Relaxed surfaces of Pt (Fm-3m)

Miller indices refer to the conventional cell with roughly a = 3.9 Å. A slab's termination, or an adsorbate's site, needn't be the most stable one. Unless it was free, the lattice is the bulk crystal's, which may come from another functional.

A (111) slab with H added as an adsorbate (HPt16), relaxed in r2SCAN with the first 8 atoms held:
17
Lattice="5.5721 0 0 -2.786 4.8256 0 0 0 21.0444" pbc="T T F"
Pt 0 0 5.853
Pt 2.786 0 5.853
Pt -1.393 2.413 5.853
Pt 1.393 2.413 5.853
Pt 0 1.609 8.145
Pt 2.786 1.609 8.145
Pt -1.393 4.021 8.145
Pt 1.393 4.021 8.145
Pt 1.389 0.807 10.407
Pt 4.183 0.807 10.407
Pt 0 3.212 10.407
Pt 2.786 3.217 10.429
Pt 2.786 0 12.671
Pt 1.421 2.429 12.743
Pt 4.151 2.429 12.743
Pt 2.786 4.793 12.743
H 0 1.609 13.602

A (111) slab with H added as an adsorbate (HPt16), relaxed in r2SCAN with the first 8 atoms held:
17
Lattice="5.5721 0 0 -2.786 4.8256 0 0 0 21.0444" pbc="T T F"
Pt 0 0 5.853
Pt 2.786 0 5.853
Pt -1.393 2.413 5.853
Pt 1.393 2.413 5.853
Pt 0 1.609 8.145
Pt 2.786 1.609 8.145
Pt -1.393 4.021 8.145
Pt 1.393 4.021 8.145
Pt 1.383 0.799 10.417
Pt 4.189 0.799 10.417
Pt 0 3.217 10.399
Pt 2.786 3.228 10.417
Pt 2.786 0.004 12.681
Pt 1.396 2.411 12.681
Pt 4.176 2.411 12.681
Pt 0 0 12.823
H 0 0 14.362

A (111) slab with H added as an adsorbate (HPt16), relaxed in r2SCAN with the first 8 atoms held:
17
Lattice="5.5721 0 0 -2.786 4.8256 0 0 0 21.0444" pbc="T T F"
Pt 0 0 5.853
Pt 2.786 0 5.853
Pt -1.393 2.413 5.853
Pt 1.393 2.413 5.853
Pt 0 1.609 8.145
Pt 2.786 1.609 8.145
Pt -1.393 4.021 8.145
Pt 1.393 4.021 8.145
Pt 1.393 0.804 10.416
Pt 4.179 0.798 10.41
Pt 0.005 3.22 10.41
Pt 2.781 3.22 10.41
Pt -1.393 2.413 12.663
Pt 1.393 2.439 12.753
Pt 0.023 4.812 12.753
Pt 2.763 4.812 12.753
H 1.393 0.804 13.618

A (111) slab with CO added as an adsorbate (COPt16), relaxed in r2SCAN with the first 8 atoms held:
18
Lattice="5.5721 0 0 -2.786 4.8256 0 0 0 21.0444" pbc="T T F"
Pt 0 0 5.853
Pt 2.786 0 5.853
Pt -1.393 2.413 5.853
Pt 1.393 2.413 5.853
Pt 0 1.609 8.145
Pt 2.786 1.609 8.145
Pt -1.393 4.021 8.145
Pt 1.393 4.021 8.145
Pt 1.386 0.808 10.408
Pt 4.187 0.808 10.408
Pt 0 3.207 10.408
Pt 2.786 3.216 10.464
Pt 0.001 4.824 12.643
Pt 1.415 2.423 12.8
Pt 4.159 2.423 12.798
Pt 2.787 4.799 12.799
C 0.005 1.605 14.122
O 0.002 1.605 15.298

A (111) slab with CO added as an adsorbate (COPt16), relaxed in r2SCAN with the first 8 atoms held:
18
Lattice="5.5721 0 0 -2.786 4.8256 0 0 0 21.0444" pbc="T T F"
Pt 0 0 5.853
Pt 2.786 0 5.853
Pt -1.393 2.413 5.853
Pt 1.393 2.413 5.853
Pt 0 1.609 8.145
Pt 2.786 1.609 8.145
Pt -1.393 4.021 8.145
Pt 1.393 4.021 8.145
Pt 1.394 0.803 10.41
Pt 4.18 0.788 10.424
Pt 0.014 3.223 10.424
Pt 2.774 3.223 10.424
Pt -1.392 2.411 12.627
Pt 1.395 2.424 12.799
Pt 0.013 4.817 12.8
Pt 2.776 4.817 12.8
C 1.394 0.802 14.13
O 1.395 0.803 15.306

A (111) slab with CO added as an adsorbate (COPt16), relaxed in r2SCAN with the first 8 atoms held:
18
Lattice="5.5721 0 0 -2.786 4.8256 0 0 0 21.0444" pbc="T T F"
Pt 0 0 5.853
Pt 2.786 0 5.853
Pt -1.393 2.413 5.853
Pt 1.393 2.413 5.853
Pt 0 1.609 8.145
Pt 2.786 1.609 8.145
Pt -1.393 4.021 8.145
Pt 1.393 4.021 8.145
Pt 1.377 0.791 10.421
Pt 4.198 0.792 10.418
Pt 0.003 3.214 10.387
Pt 2.788 3.235 10.42
Pt -1.388 2.406 12.655
Pt 1.399 2.406 12.655
Pt 0.006 4.821 12.655
Pt -2.779 4.819 12.877
C 2.777 4.811 14.706
O 2.766 4.801 15.847

A (111) slab (Pt16), relaxed in HSE06+D4 with the first 8 atoms held:
16
Lattice="5.5721 0 0 -2.786 4.8256 0 0 0 21.0444" pbc="T T F"
Pt 0 0 5.853
Pt 2.786 0 5.853
Pt -1.393 2.413 5.853
Pt 1.393 2.413 5.853
Pt 0 1.609 8.145
Pt 2.786 1.609 8.145
Pt -1.393 4.021 8.145
Pt 1.393 4.021 8.145
Pt 1.393 0.804 10.345
Pt 4.179 0.804 10.345
Pt 0 3.217 10.345
Pt 2.786 3.217 10.345
Pt 0 0 12.597
Pt 2.786 0 12.597
Pt -1.393 2.413 12.597
Pt 1.393 2.413 12.597

A (111) slab with CO added as an adsorbate (COPt16), relaxed in HSE06+D4 with the first 8 atoms held:
18
Lattice="5.5721 0 0 -2.786 4.8256 0 0 0 21.0444" pbc="T T F"
Pt 0 0 5.853
Pt 2.786 0 5.853
Pt -1.393 2.413 5.853
Pt 1.393 2.413 5.853
Pt 0 1.609 8.145
Pt 2.786 1.609 8.145
Pt -1.393 4.021 8.145
Pt 1.393 4.021 8.145
Pt 1.43 0.82 10.333
Pt 0.031 3.243 10.333
Pt 2.849 3.255 10.321
Pt 4.28 0.864 10.382
Pt 2.924 0.081 12.485
Pt 1.48 2.464 12.476
Pt 0.09 0.052 12.711
Pt -1.304 2.467 12.711
C -1.915 3.721 14.13
O -1.867 3.749 15.286

A (111) slab with CO added as an adsorbate (COPt16), relaxed in HSE06+D4 with the first 8 atoms held:
18
Lattice="5.5721 0 0 -2.786 4.8256 0 0 0 21.0444" pbc="T T F"
Pt 0 0 5.853
Pt 2.786 0 5.853
Pt -1.393 2.413 5.853
Pt 1.393 2.413 5.853
Pt 0 1.609 8.145
Pt 2.786 1.609 8.145
Pt -1.393 4.021 8.145
Pt 1.393 4.021 8.145
Pt 1.378 0.812 10.347
Pt 4.194 0.812 10.347
Pt 0 3.199 10.347
Pt 2.786 3.217 10.392
Pt 0 4.825 12.497
Pt 1.418 2.426 12.682
Pt 4.154 2.426 12.681
Pt 2.786 4.796 12.682
C 0 1.608 13.966
O 0 1.608 15.135
